Relaxed surfaces of Ni3Al2Si3 (Pmmn)

Miller indices refer to the conventional cell with roughly a = 3.9 Å, b = 3.9 Å, c = 13.7 Å. A slab's termination, or an adsorbate's site, needn't be the most stable one. Unless it was free, the lattice is the bulk crystal's, which may come from another functional.

A (010) slab (12 Al, 18 Ni and 18 Si atoms), relaxed in r2SCAN:
48
Lattice="3.8546 0 0 0 13.642 0 0 0 23.7876" pbc="T T F"
Al 0 12.161 6.784
Si 0 1.358 6.925
Ni 1.927 2.693 6.993
Al 0 4.201 6.993
Si 0 6.832 7.038
Ni 1.927 8.142 7.036
Si 0 9.527 7.028
Ni 1.927 0.081 7.073
Si 1.927 12.218 8.821
Si 1.927 4.141 8.91
Si 1.927 6.821 8.892
Al 1.927 9.535 8.917
Al 1.927 1.494 8.955
Ni 0 5.539 9.024
Ni 0 10.926 8.953
Ni 0 13.578 8.984
Ni 1.927 0.05 10.916
Si 0 1.427 10.914
Ni 1.927 2.776 10.908
Al 0 4.147 10.945
Ni 1.927 8.104 10.862
Si 0 9.505 10.89
Al 0 12.152 10.921
Si 0 6.816 10.955
Si 1.927 6.826 12.833
Al 1.927 9.495 12.843
Al 1.927 1.49 12.867
Si 1.927 4.137 12.897
Ni 0 5.538 12.925
Ni 0 10.866 12.88
Si 1.927 12.214 12.874
Ni 0 13.592 12.872
Ni 1.927 0.064 14.804
Ni 1.927 2.716 14.835
Ni 1.927 8.103 14.764
Al 0 12.148 14.833
Al 0 4.107 14.871
Si 0 6.821 14.896
Si 0 9.501 14.877
Si 0 1.424 14.966
Si 1.927 6.81 16.749
Ni 0 13.561 16.714
Si 1.927 4.115 16.759
Ni 0 5.499 16.751
Al 1.927 9.441 16.794
Ni 0 10.949 16.795
Si 1.927 12.284 16.862
Al 1.927 1.481 17.004

A (012) slab (16 Al, 24 Ni and 24 Si atoms), relaxed in r2SCAN:
64
Lattice="3.8546 0 0 0 15.7373 0 0 0 27.3702" pbc="T T F"
Al 1.927 6.068 6.951
Al 0 9.466 7.475
Ni 0 4.859 7.852
Si 1.927 12.753 7.888
Ni 1.927 8.222 8.061
Si 0 0.298 8.286
Si 1.927 3.695 8.327
Ni 0 11.657 8.415
Si 0 7.044 8.559
Ni 1.927 14.881 8.808
Ni 0 2.523 8.98
Si 1.927 10.434 9.06
Si 0 13.754 9.44
Ni 1.927 5.944 9.495
Al 1.927 1.37 9.764
Al 0 4.57 10.173
Al 1.927 8.16 10.376
Al 0 11.422 10.778
Si 1.927 14.741 11.123
Ni 0 6.82 11.19
Si 0 2.281 11.455
Ni 1.927 10.234 11.47
Si 1.927 5.597 11.844
Ni 0 13.618 11.779
Si 0 9.065 12.113
Ni 1.927 1.077 12.179
Ni 0 4.431 12.507
Si 1.927 12.407 12.473
Ni 1.927 7.857 12.811
Si 0 15.702 12.854
Al 1.927 3.25 13.201
Al 0 6.522 13.577
Al 1.927 10.103 13.793
Al 0 13.375 14.169
Si 1.927 0.923 14.516
Ni 0 8.768 14.56
Si 0 4.218 14.898
Ni 1.927 12.194 14.864
Ni 0 15.547 15.191
Si 1.927 7.56 15.257
Si 0 11.028 15.526
Ni 1.927 3.007 15.591
Ni 0 6.391 15.9
Si 1.927 14.344 15.915
Si 0 1.884 16.247
Ni 1.927 9.804 16.181
Al 1.927 5.203 16.592
Al 0 8.465 16.994
Al 1.927 12.055 17.197
Al 0 15.255 17.606
Si 1.927 2.871 17.93
Ni 0 10.681 17.876
Si 0 6.191 18.31
Ni 1.927 14.102 18.39
Ni 0 1.744 18.563
Si 1.927 9.581 18.811
Ni 1.927 4.968 18.955
Si 0 12.93 19.043
Si 1.927 0.589 19.084
Ni 0 8.403 19.309
Si 0 3.872 19.482
Ni 1.927 11.766 19.519
Al 1.927 7.159 19.895
Al 0 10.557 20.419

A (011) slab (12 Al, 18 Ni and 18 Si atoms), relaxed in r2SCAN:
48
Lattice="3.8546 0 0 0 14.1948 0 0 0 25.6945" pbc="T T F"
Al 0 4.957 7.177
Ni 1.927 3.563 7.395
Si 0 2.266 7.699
Ni 1.927 1.125 8.228
Si 1.927 8.105 8.282
Al 0 13.769 8.376
Ni 0 6.909 8.543
Si 1.927 5.57 8.838
Si 0 11.319 9.314
Al 1.927 3.032 9.619
Ni 1.927 9.99 9.625
Si 0 8.741 9.99
Ni 0 1.542 10.092
Si 1.927 0.192 10.326
Al 0 6.152 10.778
Ni 0 13.174 10.804
Ni 1.927 4.82 11.13
Al 1.927 11.834 11.157
Si 0 3.527 11.5
Ni 1.927 2.207 11.895
Si 1.927 9.282 11.863
Al 0 0.73 12.336
Ni 0 8.063 12.25
Si 1.927 6.703 12.629
Si 0 12.37 13.066
Al 1.927 4.148 13.359
Ni 1.927 11.011 13.444
Ni 0 2.672 13.8
Si 0 9.792 13.831
Si 1.927 1.352 14.195
Al 0 7.24 14.537
Ni 0 0.059 14.565
Ni 1.927 5.899 14.89
Al 1.927 12.922 14.916
Si 0 4.686 15.368
Ni 1.927 3.337 15.603
Si 1.927 10.333 15.704
Al 0 1.847 16.076
Ni 0 9.084 16.069
Si 1.927 7.755 16.38
Si 0 13.504 16.857
Ni 1.927 12.165 17.151
Al 1.927 5.305 17.318
Si 0 10.969 17.412
Ni 0 3.754 17.466
Si 1.927 2.613 17.996
Ni 0 1.316 18.299
Al 1.927 14.117 18.518

A (100) slab (12 Al, 18 Ni and 18 Si atoms), relaxed in r2SCAN:
48
Lattice="3.923 0 0 0 13.642 0 0 0 23.6166" pbc="T T F"
Al 1.962 12.211 6.756
Si 1.962 1.34 6.875
Al 1.962 4.089 6.975
Si 1.962 6.955 7.042
Ni 0 10.829 6.998
Ni 0 5.616 7.092
Si 1.962 9.467 7.079
Ni 0 13.572 7.053
Al 0 1.484 8.821
Ni 1.962 0.021 8.91
Ni 1.962 2.742 8.918
Si 0 4.116 8.854
Si 0 6.871 8.933
Al 0 9.513 8.927
Si 0 12.2 8.851
Ni 1.962 8.118 9.073
Si 1.962 1.398 10.835
Al 1.962 4.115 10.82
Ni 0 5.518 10.813
Al 1.962 12.171 10.846
Ni 0 13.592 10.803
Si 1.962 6.792 10.903
Si 1.962 9.546 10.897
Ni 0 10.906 10.854
Si 0 4.096 12.719
Si 0 6.85 12.713
Ni 1.962 0.05 12.813
Al 0 1.471 12.77
Ni 1.962 2.736 12.763
Ni 1.962 8.124 12.804
Al 0 9.527 12.797
Si 0 12.244 12.782
Ni 0 5.524 14.544
Al 1.962 4.129 14.689
Si 1.962 6.771 14.684
Ni 0 10.9 14.698
Ni 0 13.621 14.707
Si 1.962 1.442 14.765
Si 1.962 9.526 14.763
Al 1.962 12.158 14.796
Si 0 4.175 16.537
Ni 1.962 8.026 16.525
Ni 1.962 0.07 16.564
Ni 1.962 2.812 16.618
Si 0 6.687 16.574
Al 0 9.553 16.642
Si 0 12.302 16.742
Al 0 1.431 16.861

A (101) slab (12 Al, 18 Ni and 18 Si atoms), relaxed in r2SCAN:
48
Lattice="3.923 0 0 0 14.1761 0 0 0 25.5055" pbc="T T F"
Si 1.962 8.784 7.245
Ni 0 10.021 7.416
Al 1.962 11.426 7.526
Ni 0 12.602 8.228
Si 0 5.539 8.263
Si 1.962 13.971 8.405
Ni 1.962 6.79 8.496
Al 0 8.116 8.811
Al 1.962 2.33 9.168
Ni 0 3.736 9.649
Si 0 10.758 9.553
Si 1.962 4.953 9.889
Ni 1.962 12.168 10.023
Al 0 13.574 10.358
Si 1.962 7.589 10.683
Ni 1.962 0.581 10.789
Si 0 1.909 11.099
Ni 0 8.912 11.069
Al 1.962 10.138 11.397
Si 0 4.442 11.823
Ni 0 11.533 11.795
Ni 1.962 5.676 12.127
Si 1.962 12.924 12.237
Al 0 7.027 12.516
Al 1.962 1.384 12.99
Si 0 9.663 13.268
Ni 0 2.736 13.379
Si 1.962 3.97 13.682
Ni 1.962 11.055 13.71
Al 0 12.45 14.109
Si 1.962 6.502 14.406
Ni 1.962 13.675 14.437
Ni 0 7.831 14.716
Si 0 0.822 14.823
Al 1.962 9.013 15.148
Ni 0 10.42 15.483
Si 0 3.458 15.616
Ni 1.962 4.676 15.857
Si 1.962 11.83 15.952
Al 0 6.081 16.337
Al 1.962 0.295 16.694
Ni 0 1.621 17.009
Si 0 8.617 17.101
Si 1.962 2.873 17.242
Ni 1.962 9.985 17.278
Al 0 11.162 17.979
Ni 1.962 12.566 18.089
Si 0 13.804 18.261

A (102) slab (16 Al, 24 Ni and 24 Si atoms), relaxed in r2SCAN:
64
Lattice="3.923 0 0 0 15.6696 0 0 0 27.1312" pbc="T T F"
Si 0 10.791 7.092
Si 1.962 7.35 7.557
Ni 1.962 11.93 7.794
Si 0 3.998 7.865
Ni 0 8.551 7.976
Al 0 13.265 8.116
Al 1.962 0.763 8.186
Ni 1.962 5.178 8.363
Al 1.962 9.709 8.544
Ni 0 1.965 8.841
Al 0 6.385 8.993
Ni 1.962 14.26 9.026
Si 1.962 3.113 9.358
Ni 0 10.894 9.448
Si 0 15.435 9.699
Si 1.962 12.184 10.055
Si 0 8.743 10.309
Si 1.962 5.449 10.694
Si 0 2.127 11.096
Ni 1.962 10.025 11.073
Ni 0 6.64 11.377
Al 1.962 14.533 11.376
Ni 1.962 3.276 11.685
Al 0 11.295 11.818
Al 1.962 7.747 11.992
Ni 0 0.071 12.127
Al 0 4.487 12.362
Ni 1.962 12.403 12.416
Si 1.962 1.2 12.694
Ni 0 9.014 12.693
Si 0 13.587 13.085
Si 1.962 10.268 13.428
Si 0 6.847 13.703
Si 1.962 3.529 14.046
Si 0 0.247 14.437
Ni 1.962 8.101 14.438
Ni 0 4.713 14.715
Al 1.962 12.629 14.769
Ni 1.962 1.375 15.004
Al 0 9.369 15.139
Al 1.962 5.82 15.313
Ni 0 13.84 15.446
Al 0 2.583 15.755
Ni 1.962 10.476 15.755
Si 1.962 14.989 16.035
Ni 0 7.091 16.058
Si 0 11.667 16.437
Si 1.962 8.373 16.823
Si 0 4.932 17.076
Si 1.962 1.681 17.433
Ni 1.962 6.222 17.683
Si 0 14.003 17.774
Ni 0 2.856 18.106
Al 1.962 10.731 18.138
Ni 1.962 15.151 18.29
Al 0 7.407 18.587
Ni 0 11.937 18.768
Al 0 0.683 18.946
Al 1.962 3.851 19.015
Ni 1.962 8.565 19.155
Ni 0 5.186 19.337
Si 1.962 13.118 19.266
Si 0 9.766 19.574
Si 1.962 6.325 20.04

A (103) slab (16 Al, 24 Ni and 24 Si atoms), relaxed in r2SCAN:
64
Lattice="3.923 0 0 0 17.8837 0 0 0 25.2821" pbc="T T F"
Al 0 1.044 7.121
Al 1.962 4.368 7.4
Ni 0 16.556 7.632
Si 0 7.598 7.68
Ni 1.962 2.075 7.878
Si 1.962 10.918 7.984
Si 0 14.298 8.057
Si 1.962 17.661 8.21
Ni 0 5.425 8.265
Ni 1.962 8.654 8.385
Ni 0 12.032 8.591
Si 0 3.116 8.677
Ni 1.962 15.429 8.901
Si 1.962 6.449 8.99
Al 0 9.724 9.227
Al 1.962 13.049 9.397
Al 0 16.471 9.96
Al 1.962 1.882 10.188
Ni 0 14.076 10.425
Si 0 5.185 10.518
Si 1.962 8.505 10.727
Ni 1.962 17.47 10.719
Si 0 11.799 10.953
Ni 0 2.952 11.111
Ni 1.962 6.191 11.319
Si 1.962 15.194 11.317
Si 0 0.639 11.588
Ni 0 9.546 11.61
Si 1.962 3.954 11.875
Ni 1.962 12.897 11.934
Al 0 7.26 12.203
Al 1.962 10.511 12.423
Al 0 14.04 12.859
Al 1.962 17.292 13.079
Ni 0 11.654 13.348
Si 0 2.713 13.407
Si 1.962 6.028 13.694
Ni 1.962 15.005 13.672
Ni 0 0.477 13.964
Si 0 9.357 13.966
Ni 1.962 3.716 14.171
Si 1.962 12.752 14.329
Ni 0 7.082 14.563
Si 0 16.047 14.555
Si 1.962 1.482 14.764
Ni 1.962 10.475 14.857
Al 0 4.785 15.094
Al 1.962 8.08 15.322
Al 0 11.502 15.885
Al 1.962 14.827 16.055
Si 0 0.218 16.293
Ni 0 9.123 16.381
Si 1.962 3.551 16.605
Ni 1.962 12.519 16.691
Ni 0 15.897 16.897
Ni 1.962 1.242 17.017
Si 0 6.89 17.072
Si 1.962 10.253 17.225
Si 0 13.633 17.298
Ni 0 4.592 17.404
Si 1.962 16.953 17.602
Ni 1.962 7.996 17.65
Al 0 2.3 17.882
Al 1.962 5.623 18.161

A (115) slab (24 Al, 36 Ni and 36 Si atoms), relaxed in r2SCAN:
96
Lattice="5.4999 0 0 2.5082 19.3674 0 0 0 23.845" pbc="T T F"
Al 5.526 6.606 6.813
Si 2.736 6.681 6.939
Al 5.549 2.703 7.022
Ni 1.482 4.686 7.005
Ni 4.11 8.552 7.045
Al 5.457 10.637 6.989
Ni 1.486 0.67 7.144
Si 2.794 2.68 7.091
Ni 1.443 8.707 7.091
Si 2.861 10.569 7.082
Ni 4.051 12.572 7.112
Al 5.545 14.479 7.095
Si 2.71 14.513 7.185
Ni 4.024 16.453 7.243
Si 5.543 18.205 7.175
Si 2.496 18.261 7.175
Al 2.851 4.635 8.836
Si 5.589 4.687 8.83
Si 5.537 8.648 8.919
Si 0.134 0.784 9.027
Al 2.898 0.788 9.022
Ni 4.246 2.745 9.038
Ni 1.437 6.651 8.984
Ni 4.216 6.671 9.022
Al 2.78 8.696 9.035
Ni 1.379 10.601 8.97
Al 2.719 12.545 9.01
Si 5.484 12.528 8.963
Si 2.69 16.351 9.074
Si 5.435 16.37 9.052
Ni 6.825 14.495 9.17
Ni 6.802 18.21 9.157
Si 2.896 2.747 10.94
Al 5.65 2.706 10.893
Ni 4.241 4.707 10.872
Ni 1.493 4.755 10.929
Si 2.854 6.701 10.944
Ni 4.199 8.637 10.878
Si 2.795 10.579 10.91
Al 5.546 10.578 10.911
Ni 1.541 0.825 10.981
Al 5.586 6.753 11.002
Ni 4.141 12.53 10.968
Si 2.756 14.405 10.994
Si 5.481 14.402 11.011
Ni 4.099 16.28 10.962
Al 2.716 18.24 11.034
Si 5.451 18.239 11.029
Al 2.954 0.755 12.843
Al 2.832 8.636 12.811
Si 5.597 8.637 12.816
Si 5.567 12.474 12.834
Si 0.186 0.807 12.901
Ni 1.548 2.754 12.916
Si 5.644 4.761 12.905
Ni 1.499 6.683 12.864
Ni 1.449 10.596 12.883
Si 2.792 12.47 12.851
Ni 6.907 14.345 12.877
Si 2.753 16.297 12.935
Al 5.502 16.297 12.934
Ni 4.299 2.801 12.973
Al 2.89 4.802 12.952
Ni 6.849 18.239 12.967
Ni 4.246 8.666 14.688
Ni 4.223 12.381 14.675
Ni 4.324 0.838 14.823
Ni 4.294 4.763 14.807
Si 2.906 6.725 14.818
Al 5.642 6.72 14.823
Si 2.858 10.525 14.771
Si 5.613 10.505 14.793
Al 2.829 14.331 14.835
Al 2.768 18.179 14.81
Ni 1.603 0.857 14.861
Si 5.564 14.347 14.882
Ni 4.169 16.275 14.875
Si 5.511 18.227 14.926
Si 2.951 2.821 15.015
Al 5.689 2.874 15.009
Ni 1.524 10.423 16.602
Ni 1.554 6.838 16.701
Si 3.052 8.615 16.67
Si 5.505 8.671 16.67
Si 2.838 12.363 16.66
Ni 6.997 14.304 16.733
Ni 1.558 2.822 16.84
Al 2.991 4.806 16.823
Si 5.745 4.828 16.754
Al 5.503 12.397 16.75
Si 2.687 16.306 16.763
Ni 4.105 18.168 16.754
Ni 6.938 18.324 16.8
Si 0.304 0.827 16.906
Al 5.591 16.239 16.856
Al 3.014 0.902 17.032

A (013) slab (16 Al, 24 Ni and 24 Si atoms), relaxed in r2SCAN:
64
Lattice="3.8546 0 0 0 18.0171 0 0 0 25.4804" pbc="T T F"
Si 1.927 0.263 7.225
Si 0 14.882 7.538
Ni 1.927 2.596 7.686
Si 1.927 11.58 7.728
Al 1.927 4.997 7.866
Al 0 8.307 7.899
Ni 0 17.193 7.884
Ni 1.927 13.834 8.264
Al 0 1.487 8.351
Ni 0 10.615 8.443
Ni 1.927 7.211 8.703
Al 1.927 16.176 8.77
Ni 0 3.851 9.013
Si 0 12.846 9.078
Si 1.927 9.54 9.31
Si 0 6.184 9.496
Si 1.927 2.796 9.944
Si 0 17.467 10.23
Ni 1.927 5.153 10.404
Si 1.927 14.13 10.562
Ni 0 1.769 10.779
Al 0 10.807 10.815
Al 1.927 7.525 11.004
Ni 1.927 16.395 11.178
Al 0 4.024 11.431
Ni 0 13.15 11.407
Al 1.927 0.732 11.685
Ni 1.927 9.769 11.716
Ni 0 6.39 12.039
Si 0 15.409 11.996
Si 1.927 12.077 12.312
Si 0 8.759 12.591
Si 1.927 5.335 12.889
Si 0 2.018 13.169
Ni 1.927 7.705 13.442
Si 1.927 16.702 13.484
Ni 0 4.325 13.764
Al 0 13.363 13.796
Al 1.927 10.07 14.049
Ni 1.927 0.945 14.074
Ni 0 15.717 14.302
Al 0 6.569 14.477
Al 1.927 3.288 14.666
Ni 1.927 12.325 14.701
Si 0 17.982 14.918
Ni 0 8.941 15.076
Si 1.927 14.644 15.25
Si 0 11.299 15.536
Si 1.927 7.91 15.984
Si 0 4.555 16.17
Si 1.927 1.248 16.403
Ni 1.927 10.244 16.468
Al 0 15.936 16.711
Ni 0 6.884 16.778
Ni 1.927 3.479 17.037
Al 1.927 12.608 17.129
Ni 0 0.26 17.216
Al 1.927 5.787 17.581
Al 0 9.098 17.614
Ni 1.927 14.919 17.596
Si 0 2.515 17.752
Ni 0 11.498 17.795
Si 1.927 17.23 17.942
Si 0 13.831 18.256

A (001) slab (8 Al, 12 Ni and 12 Si atoms), relaxed in RPBE with the first 18 atoms held:
32
Lattice="5.5918 0 0 0.1045 5.5908 0 0 0 27.8333" pbc="T T F"
Al 0 0 11
Si 2.796 0 11.004
Si 0.052 2.795 11.004
Al 2.848 2.795 11
Ni 4.22 1.398 12.388
Ni 1.476 4.193 12.388
Al 2.796 0 13.689
Al 0.052 2.795 13.689
Si 0 0 13.759
Si 2.848 2.795 13.759
Ni 1.424 1.398 15.244
Ni 4.22 1.398 15.184
Ni 1.476 4.193 15.184
Ni 4.272 4.193 15.244
Al 0 0 16.739
Si 2.796 0 16.669
Si 0.052 2.795 16.669
Al 2.848 2.795 16.739
Ni 4.22 1.398 7.382
Si 2.734 2.912 8.235
Si 0.219 5.474 8.235
Si 0.15 2.891 8.25
Si 2.803 5.495 8.25
Ni 1.424 1.398 9.632
Ni 4.272 4.193 9.632
Ni 1.424 1.398 18.014
Ni 4.272 4.193 18.014
Si 2.826 2.818 19.423
Si 0.127 5.568 19.423
Al 2.91 0.112 19.457
Al 5.53 2.683 19.457
Ni 1.476 4.193 20.578

A (001) slab with CO added as an adsorbate (8 Al, 1 C, 12 Ni, 1 O and 12 Si atoms), relaxed in RPBE with the first 25 atoms held:
34
Lattice="5.5918 0 0 0.1045 5.5908 0 0 0 27.8333" pbc="T T F"
Ni 4.22 1.398 6.132
Si 0.15 2.891 7
Si 2.734 2.912 6.985
Si 0.219 5.474 6.985
Si 2.803 5.495 7
Ni 1.424 1.398 8.382
Ni 4.272 4.193 8.382
Al 0 0 9.75
Si 2.796 0 9.754
Si 0.052 2.795 9.754
Al 2.848 2.795 9.75
Ni 4.22 1.398 11.138
Ni 1.476 4.193 11.138
Al 2.796 0 12.439
Al 0.052 2.795 12.439
Si 0 0 12.509
Si 2.848 2.795 12.509
Ni 4.22 1.398 13.934
Ni 1.476 4.193 13.934
Ni 1.424 1.398 13.994
Ni 4.272 4.193 13.994
Si 2.796 0 15.419
Si 0.052 2.795 15.419
Al 0 0 15.489
Al 2.848 2.795 15.489
Ni 1.431 1.39 16.775
Ni 4.265 4.2 16.775
Al 2.976 0.177 18.209
Al 5.631 2.782 18.205
Si 2.819 2.857 18.161
Si 0.165 5.561 18.161
Ni 1.596 4.311 19.444
C 2.146 4.851 21.072
O 2.506 5.204 22.113
